Relaxed structures from a DFT study of the CsCl-type RuAl(110) / 12.7 C atoms per nm² / CsCl-type RuAl(110) junction

They can include metastable forms and reference structures, such as a clean host or a free molecule. Learned potentials proposed many of the starting structures, and made any amorphous part.

The stack (Al53C8Ru53), relaxed in r2SCAN under constraints:
114
Lattice="7.3069 0 0 2.4356 8.6113 0 0 0 35" pbc="T T F"
Ru 3.653 0 6.5
Al 6.089 0.861 6.5
Ru 1.218 1.722 6.5
Al 3.653 2.583 6.5
Ru 6.089 3.445 6.5
Al 1.218 4.306 6.5
Ru 3.653 5.167 6.5
Al 6.089 6.028 6.5
Ru 8.525 6.889 6.5
Al 3.653 7.75 6.5
Ru 0 0 8.609
Al 2.436 0.861 8.609
Ru 4.871 1.722 8.609
Al 7.307 2.583 8.609
Ru 2.436 3.445 8.609
Al 4.871 4.306 8.609
Ru 7.307 5.167 8.609
Al 2.436 6.028 8.609
Ru 4.871 6.889 8.609
Al 7.307 7.75 8.609
Al 6.085 0.867 10.706
Ru 1.217 1.722 10.701
Al 3.645 2.59 10.701
Ru 6.084 3.453 10.703
Al 8.525 4.308 10.714
Ru 3.655 5.167 10.715
Al 6.092 6.026 10.712
Ru 8.527 6.889 10.712
Al 3.663 7.741 10.695
Ru 6.091 8.606 10.701
Al 2.436 0.86 12.787
Ru 4.839 1.729 12.809
Al 7.288 2.597 12.786
Ru 2.433 3.451 12.832
Al 4.873 4.299 12.821
Ru 7.314 5.186 12.838
Al 2.441 6.012 12.835
Ru 4.882 6.889 12.835
Al 7.321 7.748 12.804
Ru 2.46 8.598 12.8
Al 6.156 0.896 14.709
Al 6.012 5.912 14.845
Al 3.672 7.785 14.837
Al 3.689 2.66 14.89
Al 8.47 4.259 14.89
Ru 1.3 1.695 15
Ru 6.091 3.378 15.009
Ru 3.703 0.03 15.07
Ru 3.541 5.191 15.083
Ru 8.517 6.895 15.081
C 2.719 1.296 16.382
C 6.889 7.189 16.391
C 2.637 6.243 16.635
C 2.781 7.683 16.773
Ru 4.836 6.784 17.039
Al 5.031 0.595 17.137
Al 7.175 2.509 17.1
Ru 2.3 3.359 17.126
Al 4.825 4.179 17.104
Ru 7.305 5.15 17.112
C 2.044 5.442 17.692
C 2.648 1.266 17.765
C 6.808 7.177 17.812
C 9.462 8.479 17.825
Ru 1.12 1.51 19.094
Ru 3.482 5.088 19.147
Ru 6.003 8.562 19.113
Ru 5.99 3.302 19.193
Ru 8.388 6.829 19.158
Al 3.589 2.543 19.314
Al 8.374 4.148 19.334
Al 5.914 5.837 19.328
Al 3.555 7.61 19.339
Al 6.043 0.79 19.474
Ru 2.312 3.313 21.346
Al 2.316 0.747 21.382
Ru 4.736 1.616 21.387
Al 7.194 2.469 21.378
Al 4.757 4.188 21.368
Ru 7.203 5.065 21.367
Al 2.333 5.894 21.364
Ru 4.777 6.772 21.359
Al 7.201 7.641 21.388
Ru 9.651 8.474 21.398
Al 5.978 0.742 23.488
Ru 1.106 1.605 23.481
Al 3.536 2.47 23.487
Ru 5.976 3.329 23.481
Al 8.415 4.184 23.478
Ru 3.543 5.045 23.477
Al 5.975 5.912 23.484
Ru 8.413 6.763 23.48
Al 3.552 7.624 23.497
Ru 5.979 8.494 23.487
Al 2.325 0.742 25.58
Ru 4.76 1.603 25.58
Al 7.196 2.465 25.58
Ru 2.325 3.326 25.58
Al 4.76 4.187 25.58
Ru 7.196 5.048 25.58
Al 2.325 5.909 25.58
Ru 4.76 6.77 25.58
Al 7.196 7.631 25.58
Ru 9.632 8.492 25.58
Al 5.978 0.742 27.69
Ru 1.107 1.603 27.69
Al 3.543 2.465 27.69
Ru 5.978 3.326 27.69
Al 8.414 4.187 27.69
Ru 3.543 5.048 27.69
Al 5.978 5.909 27.69
Ru 8.414 6.77 27.69
Al 3.543 7.631 27.69
Ru 5.978 8.492 27.69

The stack (Al53C8Ru53), relaxed in r2SCAN under constraints:
114
Lattice="7.3069 0 0 2.4356 8.6113 0 0 0 35" pbc="T T F"
Ru 3.653 0 6.5
Al 6.089 0.861 6.5
Ru 1.218 1.722 6.5
Al 3.653 2.583 6.5
Ru 6.089 3.445 6.5
Al 1.218 4.306 6.5
Ru 3.653 5.167 6.5
Al 6.089 6.028 6.5
Ru 8.525 6.889 6.5
Al 3.653 7.75 6.5
Ru 0 0 8.609
Al 2.436 0.861 8.609
Ru 4.871 1.722 8.609
Al 7.307 2.583 8.609
Ru 2.436 3.445 8.609
Al 4.871 4.306 8.609
Ru 7.307 5.167 8.609
Al 2.436 6.028 8.609
Ru 4.871 6.889 8.609
Al 7.307 7.75 8.609
Ru 3.651 0.005 10.702
Al 6.084 0.866 10.717
Ru 1.213 1.72 10.709
Al 3.66 2.58 10.714
Ru 6.093 3.44 10.706
Al 8.523 4.307 10.702
Ru 3.654 5.161 10.703
Al 6.094 6.023 10.706
Ru 8.526 6.892 10.697
Al 3.649 7.754 10.707
Ru 7.298 0.003 12.84
Al 2.43 0.871 12.813
Al 7.308 2.574 12.835
Ru 2.42 3.435 12.819
Al 4.885 4.301 12.813
Ru 7.325 5.165 12.825
Al 2.431 6.032 12.784
Ru 4.872 6.896 12.808
Al 7.308 7.753 12.782
Ru 4.881 1.728 12.857
Al 3.663 2.683 14.835
Al 6.078 6.012 14.799
Al 3.645 7.703 14.811
Al 6.152 0.948 14.894
Al 8.477 4.226 14.883
Ru 3.702 0.002 15.04
Ru 3.546 5.24 14.985
Ru 1.317 1.655 15.103
Ru 6.067 3.484 15.085
Ru 8.467 6.914 15.078
C 2.04 0.168 16.402
C 2.119 5.659 16.395
C 7.623 8.16 16.425
Al 4.771 5.814 17.047
Al 3.633 1.316 17.113
Al 7.391 2.494 17.124
Ru 2.523 3.532 17.141
C 5.687 3.732 17.081
Ru 7.265 5.112 17.13
Ru 2.422 8.566 17.12
C 2.034 0.147 17.828
C 4.454 3.753 17.792
C 2.064 5.653 17.79
C 7.645 8.164 17.811
Ru 8.502 6.869 19.145
Ru 1.299 1.617 19.153
Ru 6.049 3.426 19.198
Ru 3.619 5.146 19.15
Ru 6.142 8.588 19.192
Al 6.152 0.891 19.369
Al 1.184 4.185 19.354
Al 6.109 5.992 19.393
Al 3.657 7.656 19.407
Al 3.637 2.552 19.477
Al 2.422 0.807 21.436
Ru 4.88 1.666 21.412
Al 7.304 2.519 21.414
Ru 2.417 3.393 21.425
Al 4.87 4.249 21.449
Ru 7.315 5.106 21.391
Ru 4.863 6.824 21.392
Ru 2.426 8.55 21.396
Al 2.42 5.974 21.458
Al 7.301 7.694 21.457
Al 6.085 0.803 23.53
Ru 1.208 1.666 23.531
Al 3.652 2.525 23.533
Ru 6.089 3.385 23.537
Al 1.205 4.256 23.536
Ru 3.646 5.108 23.539
Al 6.088 5.969 23.524
Ru 8.521 6.833 23.539
Al 3.649 7.695 23.525
Ru 6.08 8.555 23.534
Al 2.431 0.805 25.63
Ru 4.866 1.666 25.63
Al 7.302 2.527 25.63
Ru 2.431 3.388 25.63
Al 4.866 4.25 25.63
Ru 7.302 5.111 25.63
Al 2.431 5.972 25.63
Ru 4.866 6.833 25.63
Al 7.302 7.694 25.63
Ru 2.431 8.555 25.63
Al 6.084 0.805 27.739
Ru 1.213 1.666 27.739
Al 3.649 2.527 27.739
Ru 6.084 3.388 27.739
Al 1.213 4.25 27.739
Ru 3.649 5.111 27.739
Al 6.084 5.972 27.739
Ru 8.52 6.833 27.739
Al 3.649 7.694 27.739
Ru 6.084 8.555 27.739

The stack (Al53C8Ru53), relaxed in r2SCAN under constraints:
114
Lattice="7.3069 0 0 2.4356 8.6113 0 0 0 35" pbc="T T F"
Ru 3.653 0 6.5
Al 6.089 0.861 6.5
Ru 1.218 1.722 6.5
Al 3.653 2.583 6.5
Ru 6.089 3.445 6.5
Al 1.218 4.306 6.5
Ru 3.653 5.167 6.5
Al 6.089 6.028 6.5
Ru 8.525 6.889 6.5
Al 3.653 7.75 6.5
Ru 0 0 8.609
Al 2.436 0.861 8.609
Ru 4.871 1.722 8.609
Al 7.307 2.583 8.609
Ru 2.436 3.445 8.609
Al 4.871 4.306 8.609
Ru 7.307 5.167 8.609
Al 2.436 6.028 8.609
Ru 4.871 6.889 8.609
Al 7.307 7.75 8.609
Ru 3.654 -0.001 10.704
Al 6.085 0.864 10.715
Ru 1.214 1.721 10.706
Al 3.656 2.582 10.715
Ru 6.092 3.446 10.706
Al 1.219 4.304 10.699
Ru 3.652 5.168 10.702
Al 6.091 6.025 10.706
Ru 8.527 6.89 10.702
Al 3.65 7.754 10.709
Al 2.428 0.864 12.8
Al 7.304 2.58 12.806
Ru 2.415 3.451 12.826
Al 4.872 4.298 12.797
Ru 7.324 5.165 12.827
Al 2.44 6.033 12.799
Ru 4.87 6.889 12.819
Al 7.319 7.746 12.791
Ru 9.734 8.608 12.844
Ru 4.876 1.722 12.855
Al 3.586 2.602 14.819
Al 6.103 6.033 14.78
Al 3.657 7.708 14.841
Al 6.136 0.95 14.882
Al 8.477 4.234 14.884
Ru 6.138 8.588 15.037
Ru 1.291 1.652 15.067
Ru 6.017 3.479 15.093
Ru 3.648 5.171 15.051
Ru 8.54 6.878 15.101
C 2.163 0.422 16.427
C 5.18 4.907 16.415
C 2.166 5.604 16.434
C 7.785 8.315 16.414
Ru 0.051 0.022 17.124
Al 7.396 2.553 17.124
Al 4.739 2.797 17.124
Ru 2.373 3.565 17.124
Ru 7.232 5.18 17.124
Al 6.016 7.359 17.124
C 2.163 0.422 17.822
C 5.18 4.907 17.834
C 2.166 5.604 17.814
C 7.785 8.315 17.834
Ru 8.54 6.878 19.147
Ru 1.291 1.652 19.182
Ru 6.017 3.479 19.156
Ru 3.648 5.171 19.197
Ru 6.138 8.588 19.212
Al 6.136 0.95 19.366
Al 3.586 2.602 19.43
Al 8.477 4.234 19.365
Al 3.657 7.708 19.407
Al 6.103 6.033 19.468
Al 2.428 0.864 21.449
Ru 4.876 1.722 21.393
Al 7.304 2.58 21.443
Ru 2.415 3.451 21.423
Ru 7.324 5.165 21.421
Al 2.44 6.033 21.449
Ru 4.87 6.889 21.429
Ru 9.734 8.608 21.405
Al 4.872 4.298 21.451
Al 7.319 7.746 21.457
Ru 3.654 -0.001 23.544
Al 6.085 0.864 23.533
Ru 1.214 1.721 23.543
Al 3.656 2.582 23.534
Ru 6.092 3.446 23.542
Al 1.219 4.304 23.549
Ru 3.652 5.168 23.547
Al 6.091 6.025 23.542
Ru 8.527 6.89 23.547
Al 3.65 7.754 23.539
Ru 0 0 25.639
Al 2.436 0.861 25.639
Ru 4.871 1.722 25.639
Al 7.307 2.583 25.639
Ru 2.436 3.445 25.639
Al 4.871 4.306 25.639
Ru 7.307 5.167 25.639
Al 2.436 6.028 25.639
Ru 4.871 6.889 25.639
Al 7.307 7.75 25.639
Ru 3.653 0 27.748
Al 6.089 0.861 27.748
Ru 1.218 1.722 27.748
Al 3.653 2.583 27.748
Ru 6.089 3.445 27.748
Al 1.218 4.306 27.748
Ru 3.653 5.167 27.748
Al 6.089 6.028 27.748
Ru 8.525 6.889 27.748
Al 3.653 7.75 27.748

The stack (Al52C8Ru52), relaxed in r2SCAN under constraints:
112
Lattice="7.3069 0 0 2.4356 8.6113 0 0 0 35" pbc="T T F"
Ru 3.653 0 6.5
Al 6.089 0.861 6.5
Ru 1.218 1.722 6.5
Al 3.653 2.583 6.5
Ru 6.089 3.445 6.5
Al 1.218 4.306 6.5
Ru 3.653 5.167 6.5
Al 6.089 6.028 6.5
Ru 8.525 6.889 6.5
Al 3.653 7.75 6.5
Ru 0 0 8.609
Al 2.436 0.861 8.609
Ru 4.871 1.722 8.609
Al 7.307 2.583 8.609
Ru 2.436 3.445 8.609
Al 4.871 4.306 8.609
Ru 7.307 5.167 8.609
Al 2.436 6.028 8.609
Ru 4.871 6.889 8.609
Al 7.307 7.75 8.609
Ru 3.652 0.008 10.703
Al 6.085 0.866 10.709
Ru 1.218 1.722 10.708
Al 3.654 2.585 10.723
Ru 6.086 3.444 10.706
Al 1.219 4.301 10.711
Ru 3.656 5.162 10.702
Al 6.089 6.029 10.704
Ru 8.526 6.888 10.699
Al 3.655 7.748 10.704
Ru 7.289 0.008 12.812
Al 2.432 0.869 12.814
Ru 4.86 1.705 12.849
Al 7.309 2.587 12.798
Al 4.864 4.312 12.814
Ru 7.329 5.182 12.809
Al 2.464 6.015 12.793
Ru 4.878 6.892 12.828
Al 7.297 7.755 12.784
Ru 2.442 3.453 12.851
Al 3.602 7.79 14.818
Al 6.097 0.919 14.907
Al 3.712 2.615 14.883
Ru 6.093 3.459 14.947
Al 8.476 4.263 14.884
Al 6.102 5.971 14.87
Ru 1.267 1.681 15.036
Ru 8.51 6.857 15
Ru 3.665 5.273 15.087
Ru 6.078 8.538 15.059
C 2.747 1.28 16.355
C 2.054 5.556 16.357
C 4.756 6.856 16.366
C 7.622 8.051 16.354
Al 7.188 2.5 17.041
Ru 2.439 3.443 17.041
Al 4.926 4.119 17.041
Ru 9.613 8.575 17.041
C 2.747 1.28 17.728
C 2.054 5.556 17.726
C 4.756 6.855 17.716
C 7.622 8.052 17.729
Ru 1.268 1.681 19.047
Ru 3.665 5.274 18.995
Ru 6.079 8.538 19.024
Ru 6.093 3.459 19.136
Ru 8.511 6.857 19.082
Al 6.098 0.919 19.176
Al 3.712 2.615 19.2
Al 8.476 4.263 19.199
Al 6.102 5.972 19.213
Al 3.602 7.79 19.265
Ru 4.86 1.705 21.234
Ru 2.442 3.453 21.232
Ru 7.29 0.008 21.271
Al 2.432 0.869 21.269
Al 7.31 2.587 21.285
Al 4.864 4.312 21.269
Ru 7.33 5.182 21.274
Al 2.464 6.016 21.29
Ru 4.878 6.892 21.255
Al 7.297 7.755 21.299
Ru 3.652 0.008 23.38
Al 6.085 0.866 23.374
Ru 1.219 1.722 23.375
Al 3.654 2.585 23.36
Ru 6.086 3.444 23.377
Al 1.22 4.302 23.372
Ru 3.657 5.162 23.381
Al 6.089 6.03 23.379
Ru 8.526 6.888 23.384
Al 3.655 7.748 23.378
Ru 0 0 25.473
Al 2.436 0.861 25.473
Ru 4.872 1.723 25.473
Al 7.307 2.584 25.473
Ru 2.436 3.445 25.473
Al 4.872 4.306 25.473
Ru 7.307 5.167 25.473
Al 2.436 6.028 25.473
Ru 4.872 6.889 25.473
Al 7.307 7.75 25.473
Ru 3.654 0 27.583
Al 6.089 0.861 27.583
Ru 1.218 1.723 27.583
Al 3.654 2.584 27.583
Ru 6.089 3.445 27.583
Al 1.218 4.306 27.583
Ru 3.654 5.167 27.583
Al 6.089 6.028 27.583
Ru 8.525 6.889 27.583
Al 3.654 7.75 27.583

The stack (Al50C8Ru50), relaxed in r2SCAN under constraints:
108
Lattice="7.3069 0 0 2.4356 8.6113 0 0 0 35" pbc="T T F"
Ru 3.653 0 6.5
Al 6.089 0.861 6.5
Ru 1.218 1.722 6.5
Al 3.653 2.583 6.5
Ru 6.089 3.445 6.5
Al 1.218 4.306 6.5
Ru 3.653 5.167 6.5
Al 6.089 6.028 6.5
Ru 8.525 6.889 6.5
Al 3.653 7.75 6.5
Ru 0 0 8.609
Al 2.436 0.861 8.609
Ru 4.871 1.722 8.609
Al 7.307 2.583 8.609
Ru 2.436 3.445 8.609
Al 4.871 4.306 8.609
Ru 7.307 5.167 8.609
Al 2.436 6.028 8.609
Ru 4.871 6.889 8.609
Al 7.307 7.75 8.609
Al 6.089 0.861 10.7
Ru 1.216 1.727 10.71
Al 3.652 2.581 10.701
Ru 6.09 3.447 10.709
Al 8.52 4.31 10.707
Ru 3.653 5.167 10.701
Al 6.094 6.024 10.707
Ru 8.523 6.887 10.709
Al 3.655 7.752 10.701
Ru 6.091 8.607 10.71
Al 2.436 0.861 12.799
Ru 4.873 1.73 12.82
Al 7.317 2.591 12.812
Ru 2.432 3.472 12.819
Al 4.879 4.3 12.805
Al 2.427 6.033 12.805
Ru 4.875 6.862 12.818
Al 7.297 7.743 12.812
Ru 2.434 8.603 12.82
Ru 7.307 5.167 12.869
Al 6.089 0.861 14.775
Al 3.609 2.575 14.78
Al 3.698 7.758 14.78
Al 1.226 4.304 14.873
Al 6.08 6.029 14.873
Ru 1.21 1.76 15.039
Ru 6.097 8.573 15.039
Ru 6.071 3.453 15.093
Ru 3.653 5.167 15.107
Ru 8.542 6.88 15.093
C 0.496 0.54 16.448
C 4.376 1.182 16.448
C 5.218 2.234 16.448
C 7.809 3.147 16.448
C 5.181 4.888 16.447
C 2.127 5.445 16.448
C 6.805 7.186 16.447
C 9.396 8.1 16.448
Ru 6.072 3.453 17.802
Ru 3.654 5.166 17.788
Ru 8.543 6.88 17.802
Ru 1.211 1.76 17.857
Ru 6.097 8.573 17.856
Al 1.227 4.304 18.023
Al 6.081 6.029 18.022
Al 6.089 0.861 18.12
Al 3.609 2.575 18.115
Al 3.698 7.758 18.115
Ru 7.307 5.167 20.027
Al 2.436 0.861 20.096
Ru 4.873 1.73 20.075
Al 7.317 2.59 20.084
Ru 2.433 3.472 20.077
Al 4.88 4.3 20.09
Al 2.428 6.033 20.09
Ru 4.875 6.861 20.077
Al 7.297 7.743 20.084
Ru 2.434 8.603 20.075
Al 6.089 0.861 22.195
Ru 1.217 1.726 22.186
Al 3.653 2.581 22.194
Ru 6.091 3.446 22.186
Al 8.52 4.31 22.188
Ru 3.654 5.167 22.194
Al 6.094 6.023 22.188
Ru 8.524 6.887 22.186
Al 3.655 7.752 22.194
Ru 6.091 8.607 22.186
Ru 0 0 24.286
Al 2.436 0.861 24.286
Ru 4.872 1.722 24.286
Al 7.307 2.583 24.286
Ru 2.436 3.444 24.286
Al 4.872 4.305 24.286
Ru 7.307 5.167 24.286
Al 2.436 6.028 24.286
Ru 4.872 6.889 24.286
Al 7.307 7.75 24.286
Ru 3.654 0 26.395
Al 6.089 0.861 26.395
Ru 1.218 1.722 26.395
Al 3.654 2.583 26.395
Ru 6.089 3.444 26.395
Al 1.218 4.305 26.395
Ru 3.654 5.167 26.395
Al 6.089 6.028 26.395
Ru 8.525 6.889 26.395
Al 3.654 7.75 26.395

One of the parted halves (Al25C3Ru25), relaxed in r2SCAN with the first 20 atoms held:
53
Lattice="7.3069 0 0 2.4356 8.6113 0 0 0 35" pbc="T T F"
Ru 3.653 0 6.5
Al 6.089 0.861 6.5
Ru 1.218 1.722 6.5
Al 3.653 2.583 6.5
Ru 6.089 3.445 6.5
Al 1.218 4.306 6.5
Ru 3.653 5.167 6.5
Al 6.089 6.028 6.5
Ru 8.525 6.889 6.5
Al 3.653 7.75 6.5
Ru 0 0 8.609
Al 2.436 0.861 8.609
Ru 4.871 1.722 8.609
Al 7.307 2.583 8.609
Ru 2.436 3.445 8.609
Al 4.871 4.306 8.609
Ru 7.307 5.167 8.609
Al 2.436 6.028 8.609
Ru 4.871 6.889 8.609
Al 7.307 7.75 8.609
Al 6.086 0.855 10.73
Ru 1.201 1.729 10.693
Al 3.652 2.582 10.723
Ru 6.104 3.435 10.693
Al 1.218 4.31 10.73
Ru 3.651 5.171 10.685
Al 6.094 6.024 10.73
Ru 8.524 6.888 10.707
Al 3.647 7.752 10.73
Ru 6.089 8.605 10.685
Al 2.419 0.876 12.693
Al 4.884 4.286 12.692
Al 7.305 2.581 12.81
Al 2.456 6.027 12.762
Al 7.282 7.746 12.763
Ru 4.873 1.707 12.863
Ru 2.431 3.456 12.863
Ru 7.325 5.173 12.888
Ru 4.869 6.886 12.868
Ru 9.72 8.6 12.887
Al 6.086 0.885 14.944
Al 1.216 4.276 14.944
Ru 3.625 0.021 14.958
Ru 1.221 1.715 15
Al 3.651 2.579 14.957
Ru 6.08 3.446 15.001
Ru 3.678 5.138 14.956
Al 6.066 6.01 14.953
Al 3.671 7.762 14.953
Ru 8.521 6.886 15.107
C 7.306 2.583 16.064
C 2.588 6.008 16.083
C 7.149 7.761 16.086

One of the parted halves (Al28C5Ru28), relaxed in r2SCAN with the first 20 atoms held:
61
Lattice="7.3069 0 0 2.4356 8.6113 0 0 0 35" pbc="T T F"
Al 2.431 0.805 25.63
Ru 4.866 1.666 25.63
Al 7.302 2.527 25.63
Ru 2.431 3.388 25.63
Al 4.866 4.25 25.63
Ru 7.302 5.111 25.63
Al 2.431 5.972 25.63
Ru 4.866 6.833 25.63
Al 7.302 7.694 25.63
Ru 2.431 8.555 25.63
Al 6.084 0.805 27.739
Ru 1.213 1.666 27.739
Al 3.649 2.527 27.739
Ru 6.084 3.388 27.739
Al 1.213 4.25 27.739
Ru 3.649 5.111 27.739
Al 6.084 5.972 27.739
Ru 8.52 6.833 27.739
Al 3.649 7.694 27.739
Ru 6.084 8.555 27.739
C 6.713 0.757 17.097
Al 2.53 0.993 17.113
Ru 4.995 1.583 17.215
Al 7.414 2.726 17.185
C 6.546 8.349 17.223
C 0.666 0.464 17.253
Ru 2.52 3.536 17.27
Al 4.983 4.215 17.267
Ru 7.435 5.211 17.331
C 6.937 7.142 17.74
C 2.057 5.345 17.957
Ru 8.551 6.853 19.144
Ru 1.247 1.624 19.245
Ru 3.575 5.192 19.225
Ru 6.147 8.522 19.243
Al 3.654 2.55 19.325
Ru 6.075 3.394 19.315
Al 6.031 5.938 19.347
Al 6.108 0.867 19.406
Al 3.692 7.718 19.395
Al 8.447 4.145 19.468
Al 2.409 0.801 21.429
Ru 4.835 1.655 21.408
Al 7.304 2.512 21.437
Ru 2.438 3.375 21.43
Al 4.865 4.248 21.43
Ru 7.302 5.134 21.429
Al 2.435 5.977 21.44
Ru 4.88 6.825 21.411
Al 7.31 7.687 21.434
Ru 9.719 8.537 21.391
Al 6.084 0.811 23.523
Ru 1.215 1.665 23.534
Al 3.657 2.524 23.539
Ru 6.089 3.397 23.529
Al 1.214 4.252 23.529
Ru 3.649 5.11 23.533
Al 6.082 5.976 23.535
Ru 8.521 6.837 23.54
Al 3.648 7.695 23.521
Ru 6.083 8.555 23.539

One of the parted halves (Al28C6Ru28), relaxed in r2SCAN with the first 20 atoms held:
62
Lattice="7.3069 0 0 2.4356 8.6113 0 0 0 35" pbc="T T F"
Ru 3.653 0 6.5
Al 6.089 0.861 6.5
Ru 1.218 1.722 6.5
Al 3.653 2.583 6.5
Ru 6.089 3.445 6.5
Al 1.218 4.306 6.5
Ru 3.653 5.167 6.5
Al 6.089 6.028 6.5
Ru 8.525 6.889 6.5
Al 3.653 7.75 6.5
Ru 0 0 8.609
Al 2.436 0.861 8.609
Ru 4.871 1.722 8.609
Al 7.307 2.583 8.609
Ru 2.436 3.445 8.609
Al 4.871 4.306 8.609
Ru 7.307 5.167 8.609
Al 2.436 6.028 8.609
Ru 4.871 6.889 8.609
Al 7.307 7.75 8.609
Al 6.091 0.861 10.703
Ru 1.219 1.718 10.704
Al 3.652 2.582 10.695
Ru 6.082 3.449 10.709
Al 8.513 4.312 10.699
Ru 3.655 5.163 10.712
Al 6.079 6.031 10.722
Ru 8.526 6.892 10.709
Al 3.668 7.735 10.711
Ru 6.089 8.608 10.703
Al 2.448 0.853 12.799
Ru 4.849 1.718 12.809
Al 7.296 2.59 12.795
Ru 2.422 3.452 12.794
Al 4.872 4.315 12.828
Ru 7.306 5.191 12.837
Al 2.443 6.031 12.812
Al 7.309 7.756 12.795
Ru 2.462 8.597 12.807
Ru 4.883 6.897 12.89
Al 6.135 0.882 14.718
Al 3.641 2.675 14.779
Al 8.467 4.229 14.825
Al 6.005 5.928 14.914
Al 3.668 7.739 14.93
Ru 1.3 1.657 15
Ru 6.051 3.365 15.002
Ru 3.551 5.231 15.084
Ru 8.476 6.935 15.057
Ru 6.127 8.579 15.191
C 6.834 6.97 16.528
C 2.777 1.248 16.552
C 2.646 6.709 16.592
C 7.58 8.095 16.712
Ru 7.069 0.152 16.875
Ru 7.483 5.086 16.931
C 2.348 5.406 16.931
Al 4.805 1.591 17.027
Ru 2.491 3.386 16.985
Al 4.963 4.352 17.023
C 1.54 1.345 17.131
Al 7.308 2.688 17.196

One of the parted halves (Al25C2Ru25), relaxed in r2SCAN with the first 20 atoms held:
52
Lattice="7.3069 0 0 2.4356 8.6113 0 0 0 35" pbc="T T F"
Al 2.431 0.805 25.63
Ru 4.866 1.666 25.63
Al 7.302 2.527 25.63
Ru 2.431 3.388 25.63
Al 4.866 4.25 25.63
Ru 7.302 5.111 25.63
Al 2.431 5.972 25.63
Ru 4.866 6.833 25.63
Al 7.302 7.694 25.63
Ru 2.431 8.555 25.63
Al 6.084 0.805 27.739
Ru 1.213 1.666 27.739
Al 3.649 2.527 27.739
Ru 6.084 3.388 27.739
Al 1.213 4.25 27.739
Ru 3.649 5.111 27.739
Al 6.084 5.972 27.739
Ru 8.52 6.833 27.739
Al 3.649 7.694 27.739
Ru 6.084 8.555 27.739
C 2.437 0.796 18.2
C 2.423 5.98 18.199
Al 6.087 0.828 19.315
Ru 1.212 1.662 19.265
Al 3.673 2.541 19.304
Ru 6.082 3.385 19.311
Al 8.491 4.231 19.304
Ru 3.645 5.11 19.265
Al 6.078 5.943 19.315
Ru 8.5 6.837 19.263
Al 3.647 7.692 19.302
Ru 6.1 8.545 19.264
Al 2.425 0.812 21.439
Ru 4.841 1.652 21.414
Ru 2.429 3.386 21.386
Ru 7.324 5.12 21.413
Al 2.433 5.96 21.438
Ru 4.857 6.844 21.389
Ru 2.437 8.539 21.389
Al 7.26 2.535 21.46
Al 4.905 4.237 21.459
Al 7.3 7.692 21.536
Al 6.085 0.8 23.518
Ru 1.208 1.663 23.532
Al 3.639 2.531 23.518
Ru 6.083 3.387 23.549
Al 1.22 4.243 23.518
Ru 3.651 5.111 23.532
Al 6.082 5.974 23.518
Al 3.648 7.693 23.517
Ru 8.529 6.824 23.552
Ru 6.074 8.562 23.552

One of the parted halves (Al28C5Ru28), relaxed in r2SCAN with the first 20 atoms held:
61
Lattice="7.3069 0 0 2.4356 8.6113 0 0 0 35" pbc="T T F"
Ru 3.653 0 6.5
Al 6.089 0.861 6.5
Ru 1.218 1.722 6.5
Al 3.653 2.583 6.5
Ru 6.089 3.445 6.5
Al 1.218 4.306 6.5
Ru 3.653 5.167 6.5
Al 6.089 6.028 6.5
Ru 8.525 6.889 6.5
Al 3.653 7.75 6.5
Ru 0 0 8.609
Al 2.436 0.861 8.609
Ru 4.871 1.722 8.609
Al 7.307 2.583 8.609
Ru 2.436 3.445 8.609
Al 4.871 4.306 8.609
Ru 7.307 5.167 8.609
Al 2.436 6.028 8.609
Ru 4.871 6.889 8.609
Al 7.307 7.75 8.609
Al 6.085 0.86 10.712
Ru 1.217 1.718 10.706
Al 3.657 2.576 10.702
Ru 6.085 3.445 10.709
Al 8.519 4.309 10.687
Ru 3.655 5.164 10.71
Al 6.08 6.032 10.713
Ru 8.527 6.892 10.708
Al 3.664 7.74 10.708
Ru 6.087 8.607 10.711
Al 2.452 0.859 12.816
Ru 4.854 1.715 12.835
Al 7.291 2.581 12.812
Ru 2.414 3.443 12.792
Al 4.862 4.312 12.813
Ru 7.314 5.178 12.808
Al 2.448 6.031 12.801
Al 7.317 7.765 12.805
Ru 2.468 8.606 12.818
Ru 4.887 6.904 12.866
Al 6.139 0.864 14.775
Al 3.628 2.697 14.792
Al 8.473 4.237 14.822
Al 5.99 5.893 14.839
Al 3.712 7.75 14.923
Ru 1.296 1.653 15.023
Ru 6.044 3.391 14.996
Ru 3.551 5.237 15.045
Ru 8.518 6.915 15.012
Ru 6.197 8.529 15.302
C 6.959 7.025 16.295
C 2.725 6.733 16.496
C 2.775 1.233 16.637
Ru 7.099 0.156 16.937
Ru 7.449 5.222 16.889
C 2.266 5.48 16.885
Al 4.816 1.638 17.012
Ru 2.46 3.422 16.969
Al 4.937 4.398 17.019
C 1.49 1.313 17.135
Al 7.285 2.731 17.192

One of the parted halves (Al25C3Ru25), relaxed in r2SCAN with the first 20 atoms held:
53
Lattice="7.3069 0 0 2.4356 8.6113 0 0 0 35" pbc="T T F"
Al 2.431 0.805 25.63
Ru 4.866 1.666 25.63
Al 7.302 2.527 25.63
Ru 2.431 3.388 25.63
Al 4.866 4.25 25.63
Ru 7.302 5.111 25.63
Al 2.431 5.972 25.63
Ru 4.866 6.833 25.63
Al 7.302 7.694 25.63
Ru 2.431 8.555 25.63
Al 6.084 0.805 27.739
Ru 1.213 1.666 27.739
Al 3.649 2.527 27.739
Ru 6.084 3.388 27.739
Al 1.213 4.25 27.739
Ru 3.649 5.111 27.739
Al 6.084 5.972 27.739
Ru 8.52 6.833 27.739
Al 3.649 7.694 27.739
Ru 6.084 8.555 27.739
C 2.286 0.837 18.156
C 4.867 4.25 18.175
C 7.447 7.663 18.156
Ru 6.084 8.555 19.133
Ru 6.09 3.383 19.239
Ru 3.643 5.116 19.239
Al 6.104 0.818 19.286
Ru 1.185 1.692 19.283
Al 3.647 2.554 19.294
Al 1.213 4.25 19.284
Al 6.086 5.945 19.294
Ru 8.548 6.808 19.283
Al 3.629 7.681 19.286
Ru 4.846 1.657 21.352
Ru 2.434 3.375 21.377
Al 4.866 4.25 21.43
Ru 7.299 5.124 21.377
Ru 4.887 6.842 21.352
Ru 2.431 8.555 21.371
Al 2.408 0.803 21.477
Al 7.287 2.545 21.547
Al 2.445 5.954 21.547
Al 7.325 7.696 21.477
Al 6.078 0.808 23.51
Al 3.647 2.522 23.509
Ru 6.069 3.396 23.547
Al 1.213 4.25 23.517
Ru 3.664 5.103 23.547
Al 6.086 5.977 23.509
Al 3.654 7.691 23.51
Ru 6.084 8.555 23.533
Ru 1.214 1.661 23.555
Ru 8.519 6.838 23.555
